Relaxed crystal structures

RbSr2IO6 (R-3), relaxed in r2SCAN:
{"group": "R-3", "cell": {"a": 6.298, "c": 14.426}, "sites": [["Rb", "3a", 0, 0, 0], ["Sr", "6c", 0, 0, 0.2706], ["I", "3b", 0, 0, 0.5], ["O", "18f", -0.0027, 0.2409, 0.423]]}

RbNaY2O4 (P63/mmc), relaxed in r2SCAN:
{"group": "P6_3/mmc", "cell": {"a": 3.442, "c": 23.99}, "sites": [["Rb", "2c", "1/3", "2/3", 0.25], ["Na", "2a", 0, 0, 0], ["Y", "4f", "2/3", "1/3", 0.1139], ["O", "4f", "1/3", "2/3", 0.0657], ["O", "4e", 0, 0, 0.1621]]}

RbNaLu2O4 (P63/mmc), relaxed in r2SCAN:
{"group": "P6_3/mmc", "cell": {"a": 3.359, "c": 23.916}, "sites": [["Rb", "2c", "1/3", "2/3", 0.25], ["Na", "2a", 0, 0, 0], ["Lu", "4f", "2/3", "1/3", 0.1139], ["O", "4f", "1/3", "2/3", 0.0661], ["O", "4e", 0, 0, 0.1616]]}

RbNaSm2O4 (P63/mmc), relaxed in r2SCAN:
{"group": "P6_3/mmc", "cell": {"a": 3.544, "c": 24.141}, "sites": [["Rb", "2c", "1/3", "2/3", 0.25], ["Na", "2a", 0, 0, 0], ["Sm", "4f", "2/3", "1/3", 0.1139], ["O", "4f", "1/3", "2/3", 0.0647], ["O", "4e", 0, 0, 0.1633]]}

RbNaY2O4 (P-6m2), relaxed in r2SCAN:
{"group": "P-6m2", "cell": {"a": 3.436, "c": 12.142}, "sites": [["Rb", "1d", "1/3", "2/3", 0.5], ["Na", "1a", 0, 0, 0], ["Y", "2i", "2/3", "1/3", 0.2308], ["O", "2h", "1/3", "2/3", 0.1354], ["O", "2g", 0, 0, 0.3263]]}

RbNaHo2O4 (P-6m2), relaxed in r2SCAN:
{"group": "P-6m2", "cell": {"a": 3.409, "c": 12.118}, "sites": [["Rb", "1d", "1/3", "2/3", 0.5], ["Na", "1a", 0, 0, 0], ["Ho", "2i", "2/3", "1/3", 0.2306], ["O", "2h", "1/3", "2/3", 0.1356], ["O", "2g", 0, 0, 0.3257]]}

RbNaLu2O4 (P-6m2), relaxed in r2SCAN:
{"group": "P-6m2", "cell": {"a": 3.354, "c": 12.078}, "sites": [["Rb", "1d", "1/3", "2/3", 0.5], ["Na", "1a", 0, 0, 0], ["Lu", "2i", "2/3", "1/3", 0.2303], ["O", "2h", "1/3", "2/3", 0.1356], ["O", "2g", 0, 0, 0.325]]}

Rb2Na3Lu5O10 (R-3m), relaxed in r2SCAN:
{"group": "R-3m", "cell": {"a": 3.346, "c": 88.887}, "sites": [["Rb", "6c", 0, 0, 0.266], ["Na", "3a", 0, 0, 0], ["Na", "6c", 0, 0, 0.1354], ["Lu", "3b", 0, 0, 0.5], ["Lu", "6c", 0, 0, 0.364], ["Lu", "6c", 0, 0, 0.4374], ["O", "6c", 0, 0, 0.3155], ["O", "6c", 0, 0, 0.0436], ["O", "6c", 0, 0, 0.0912], ["O", "6c", 0, 0, 0.2164], ["O", "6c", 0, 0, 0.1796]]}

RbNaY2O4 (P63/mmc), relaxed in r2SCAN:
{"group": "P6_3/mmc", "cell": {"a": 3.431, "c": 24.28}, "sites": [["Rb", "2d", "2/3", "1/3", 0.25], ["Na", "2a", 0, 0, 0], ["Y", "4f", "2/3", "1/3", 0.1127], ["O", "4f", "1/3", "2/3", 0.065], ["O", "4e", 0, 0, 0.161]]}

RbNaDy2O4 (P63/mmc), relaxed in PBEsol:
{"group": "P6_3/mmc", "cell": {"a": 3.413, "c": 24.174}, "sites": [["Rb", "2d", "2/3", "1/3", 0.25], ["Na", "2a", 0, 0, 0], ["Dy", "4f", "2/3", "1/3", 0.1134], ["O", "4f", "1/3", "2/3", 0.0657], ["O", "4e", 0, 0, 0.1617]]}

RbNaHo2O4 (P-6m2), relaxed in PBEsol:
{"group": "P-6m2", "cell": {"a": 3.379, "c": 12.377}, "sites": [["Rb", "1d", "1/3", "2/3", 0.5], ["Na", "1e", "2/3", "1/3", 0], ["Ho", "2i", "2/3", "1/3", 0.2382], ["O", "2h", "1/3", "2/3", 0.1431], ["O", "2g", 0, 0, 0.3314]]}

RbNaY2O4 (P63mc), relaxed in r2SCAN:
{"group": "P6_3mc", "cell": {"a": 3.43, "c": 24.424}, "sites": [["Rb", "2b", "1/3", "2/3", 0.2486], ["Na", "2a", 0, 0, -0.0003], ["Y", "2b", "2/3", "1/3", 0.115], ["Y", "2b", "1/3", "2/3", 0.3854], ["O", "2b", "1/3", "2/3", 0.068], ["O", "2a", 0, 0, 0.1631], ["O", "2a", 0, 0, 0.3379], ["O", "2b", "2/3", "1/3", 0.4334]]}

RbNaDy2O4 (P63mc), relaxed in r2SCAN:
{"group": "P6_3mc", "cell": {"a": 3.427, "c": 24.414}, "sites": [["Rb", "2b", "1/3", "2/3", 0.2486], ["Na", "2a", 0, 0, -0.0004], ["Dy", "2b", "2/3", "1/3", 0.115], ["Dy", "2b", "1/3", "2/3", 0.3854], ["O", "2b", "1/3", "2/3", 0.068], ["O", "2a", 0, 0, 0.1631], ["O", "2a", 0, 0, 0.3379], ["O", "2b", "2/3", "1/3", 0.4334]]}

RbNaDy2O4 (P63/mmc), relaxed in r2SCAN:
{"group": "P6_3/mmc", "cell": {"a": 3.438, "c": 23.995}, "sites": [["Rb", "2c", "1/3", "2/3", 0.25], ["Na", "2a", 0, 0, 0], ["Dy", "4f", "2/3", "1/3", 0.1138], ["O", "4f", "1/3", "2/3", 0.0657], ["O", "4e", 0, 0, 0.1621]]}

RbNaDy2O4 (R-3m), relaxed in r2SCAN:
{"group": "R-3m", "cell": {"a": 3.439, "c": 36.007}, "sites": [["Rb", "3b", 0, 0, 0.5], ["Na", "3a", 0, 0, 0], ["Dy", "6c", 0, 0, 0.2575], ["O", "6c", 0, 0, 0.3771], ["O", "6c", 0, 0, 0.108]]}
